Relaxed crystal structures

CsAgBr2 (Cmcm), relaxed in PBE:
{"group": "Cmcm", "cell": {"a": 4.691, "b": 20.366, "c": 6.016}, "sites": [["Cs", "4c", 0, 0.087, 0.25], ["Ag", "4c", 0, 0.2988, 0.25], ["Br", "4c", 0, 0.4296, 0.25], ["Br", "4c", 0, 0.7272, 0.25]]}

AgAuBr2 (P21/c), relaxed in PBE:
{"group": "P2_1/c", "cell": {"a": 4.345, "b": 4.364, "c": 14.49, "beta": 93.46}, "sites": [["Au", "2a", 0, 0, 0], ["Ag", "2d", 0.5, 0.5, 0], ["Br", "4e", 0.2558, 0.2355, 0.1371]]}

Cs2AuBr (Fm-3m), relaxed in PBE:
{"group": "Fm-3m", "cell": {"a": 8.788}, "sites": [["Au", "4a", 0, 0, 0], ["Br", "4b", 0.5, 0.5, 0.5], ["Cs", "8c", 0.25, 0.25, 0.25]]}
